Relaxed structures: Fd-3m SrPd2(100) on I4/mcm Cr5B3(001)

1 cell of SrPd2(100) on 1 of Cr5B3(001), with [01-1] along [100]; the film is strained by −2.4% and −2.4% in the plane and +3.2% along its normal. The learned potential PET-MAD placed the film on the substrate, for up to three pairs of terminations. DFT then relaxed up to 6 Å on each side of the interface, with the rest of the substrate held and the rest of the film rigid, and the same atoms of each slab alone.

The interface (18 B, 30 Cr, 12 Pd and 6 Sr atoms), relaxed in r2SCAN+rVV10:
66
Lattice="5.4044 0 0 0 5.4044 0 0 0 40.32" pbc="T T F"
B 0.003 0.001 6.972
B 2.703 2.704 6.971
Cr 1.73 0.974 7.573
Cr 4.429 1.729 7.573
Cr 0.973 3.678 7.575
Cr 3.675 4.433 7.573
B 3.327 0.625 8.988
B 0.624 2.077 8.986
B 4.779 3.327 8.986
B 2.077 4.78 8.988
Cr 0 0.001 9.131
Cr 2.701 2.703 9.13
Cr 1.777 0.927 10.482
Cr 4.479 1.778 10.481
Cr 0.924 3.628 10.482
Cr 3.628 4.48 10.481
B 0 0 11.502
B 2.702 2.702 11.502
Cr 3.629 0.926 12.522
Cr 0.926 1.776 12.522
Cr 4.478 3.629 12.522
Cr 1.776 4.478 12.522
Cr 0 0 13.961
B 2.064 0.638 13.961
B 4.766 2.064 13.961
Cr 2.702 2.702 13.961
B 0.638 3.34 13.961
B 3.34 4.766 13.961
Cr 3.629 0.926 15.4
Cr 0.926 1.776 15.4
Cr 4.478 3.629 15.4
Cr 1.776 4.478 15.4
B 2.704 2.701 16.432
B 0.001 5.403 16.419
Cr 1.768 0.925 17.445
Cr 4.492 1.773 17.436
Cr 0.919 3.627 17.435
Cr 3.638 4.483 17.438
B 3.334 0.615 18.9
B 0.631 2.066 18.922
Cr 2.701 2.698 18.874
B 4.791 3.327 18.894
B 2.069 4.791 18.892
Cr 0.003 5.4 18.982
Cr 3.608 4.378 20.23
Cr 1.8 0.982 20.286
Cr 4.424 1.768 20.251
Cr 0.978 3.657 20.265
Pd 2.817 2.752 22.135
Pd 0.166 2.685 22.353
Sr 4.305 0.032 23.037
Pd 1.58 1.36 24.234
Pd 1.592 4.087 24.252
Sr 4.252 2.744 25.219
Pd 0.226 0.033 26.233
Pd 2.943 0.041 26.23
Sr 1.569 2.733 27.207
Pd 4.279 1.383 28.241
Pd 4.28 4.084 28.241
Sr 1.574 0.032 29.216
Pd 0.219 2.733 30.281
Pd 2.932 2.734 30.279
Sr 4.275 0.026 31.165
Pd 1.579 1.348 32.232
Pd 1.578 4.116 32.24
Sr 4.282 2.728 33.394

The strained slab of Fd-3m SrPd2(100) alone (12 Pd and 6 Sr atoms), relaxed in r2SCAN+rVV10:
18
Lattice="5.4044 0 0 0 5.4044 0 0 0 24" pbc="T T F"
Pd 0.266 2.725 6.5
Pd 2.949 2.725 6.499
Sr 4.309 0.025 6.794
Pd 1.609 1.35 8.395
Pd 1.609 4.102 8.394
Sr 4.31 2.727 9.242
Pd 0.242 0.024 10.345
Pd 2.975 0.024 10.345
Sr 1.607 2.726 11.287
Pd 4.311 1.376 12.343
Pd 4.311 4.076 12.343
Sr 1.605 0.024 13.318
Pd 0.251 2.725 14.383
Pd 2.964 2.726 14.381
Sr 4.307 0.019 15.267
Pd 1.61 1.341 16.334
Pd 1.61 4.108 16.342
Sr 4.313 2.721 17.496

The interface (18 B, 30 Cr, 12 Pd and 6 Sr atoms), relaxed in r2SCAN+rVV10:
66
Lattice="5.4044 0 0 0 5.4044 0 0 0 40.32" pbc="T T F"
B 2.702 2.704 6.9
Cr 1.785 0.976 7.613
Cr 4.425 1.786 7.614
Cr 0.975 3.618 7.613
Cr 3.619 4.428 7.613
Cr 0.001 0.001 8.929
B 3.332 0.624 8.982
B 0.626 2.072 8.98
B 4.779 3.333 8.979
B 2.072 4.778 8.981
Cr 2.702 2.703 9.062
Cr 1.77 0.922 10.45
Cr 4.483 1.77 10.45
Cr 0.921 3.636 10.45
Cr 3.636 4.483 10.451
B 0.001 0.001 11.476
B 2.703 2.702 11.461
Cr 3.629 0.926 12.481
Cr 0.926 1.776 12.481
Cr 4.478 3.629 12.481
Cr 1.776 4.478 12.481
Cr 0 0 13.92
B 2.064 0.638 13.92
B 4.766 2.064 13.92
Cr 2.702 2.702 13.92
B 0.638 3.34 13.92
B 3.34 4.766 13.92
Cr 3.629 0.926 15.359
Cr 0.926 1.776 15.359
Cr 4.478 3.629 15.359
Cr 1.776 4.478 15.359
B 2.7 2.701 16.39
B 5.402 5.404 16.377
Cr 1.784 0.907 17.386
Cr 4.487 1.782 17.402
Cr 0.912 3.626 17.407
Cr 3.621 4.483 17.399
Cr 2.696 2.701 18.8
Cr 5.403 5.402 18.813
B 3.332 0.62 18.858
B 0.614 2.083 18.872
B 4.777 3.331 18.907
B 2.075 4.774 18.88
Cr 1.741 0.981 20.195
Cr 4.424 1.704 20.25
Cr 0.999 3.65 20.262
Cr 3.654 4.453 20.268
B 2.71 2.661 20.999
Pd 0.26 0.267 22.145
Pd 2.922 0.658 22.349
Sr 4.428 3.178 23.17
Pd 1.587 1.826 24.346
Pd 1.67 4.517 24.272
Sr 4.34 0.486 25.272
Pd 0.271 3.218 26.304
Pd 2.987 3.193 26.293
Sr 1.629 0.496 27.261
Pd 4.328 1.85 28.304
Pd 4.328 4.554 28.304
Sr 1.622 3.202 29.279
Pd 0.268 0.499 30.344
Pd 2.981 0.5 30.342
Sr 4.324 3.197 31.228
Pd 1.627 1.882 32.303
Pd 1.627 4.519 32.295
Sr 4.33 0.494 33.456

The interface (18 B, 30 Cr, 12 Pd and 6 Sr atoms), relaxed in r2SCAN+rVV10:
66
Lattice="5.4044 0 0 0 5.4044 0 0 0 40.32" pbc="T T F"
Cr 3.63 0.932 7.164
Cr 0.933 1.769 7.163
Cr 4.473 3.633 7.162
Cr 1.768 4.48 7.162
Cr 0.002 0.001 8.438
Cr 2.704 2.705 8.437
B 2.075 0.63 8.52
B 4.777 2.074 8.516
B 0.629 3.33 8.515
B 3.332 4.778 8.516
Cr 3.632 0.93 9.982
Cr 0.93 1.774 9.982
Cr 4.476 3.632 9.982
Cr 1.774 4.475 9.982
B 0.002 0 10.996
B 2.703 2.703 10.997
Cr 1.776 0.926 12.007
Cr 4.478 1.776 12.007
Cr 0.926 3.629 12.007
Cr 3.629 4.478 12.007
Cr 0 0 13.446
B 3.34 0.638 13.446
B 0.638 2.064 13.446
Cr 2.702 2.702 13.446
B 4.766 3.34 13.446
B 2.064 4.766 13.446
Cr 1.776 0.926 14.885
Cr 4.478 1.776 14.885
Cr 0.926 3.629 14.885
Cr 3.629 4.478 14.885
B 2.705 2.699 15.904
B 0.001 5.402 15.908
Cr 3.618 0.909 16.927
Cr 0.918 1.786 16.916
Cr 4.485 3.618 16.929
Cr 1.787 4.479 16.928
Cr 2.704 2.693 18.337
Cr 0 5.401 18.326
B 2.071 0.611 18.398
B 4.777 2.074 18.386
B 0.636 3.329 18.397
B 3.33 4.761 18.415
Cr 3.664 0.958 19.764
Cr 0.96 1.738 19.753
Cr 4.481 3.657 19.796
Cr 1.724 4.431 19.805
B 5.391 0.021 20.592
B 2.763 2.7 20.571
Pd 4.775 1.703 21.989
Pd 1.985 1.542 22.121
Sr 3.413 4.382 22.793
Pd 0.628 0.272 24.089
Pd 0.674 3 24.07
Sr 3.369 1.653 25.015
Pd 2.012 4.346 26.058
Pd 4.699 4.32 26.058
Sr 0.66 1.628 27.013
Pd 3.359 0.277 28.059
Pd 3.36 2.977 28.06
Sr 0.653 4.33 29.034
Pd 2.012 1.627 30.097
Pd 4.703 1.627 30.1
Sr 3.355 4.325 30.983
Pd 0.658 0.242 32.051
Pd 0.658 3.01 32.058
Sr 3.362 1.622 33.212
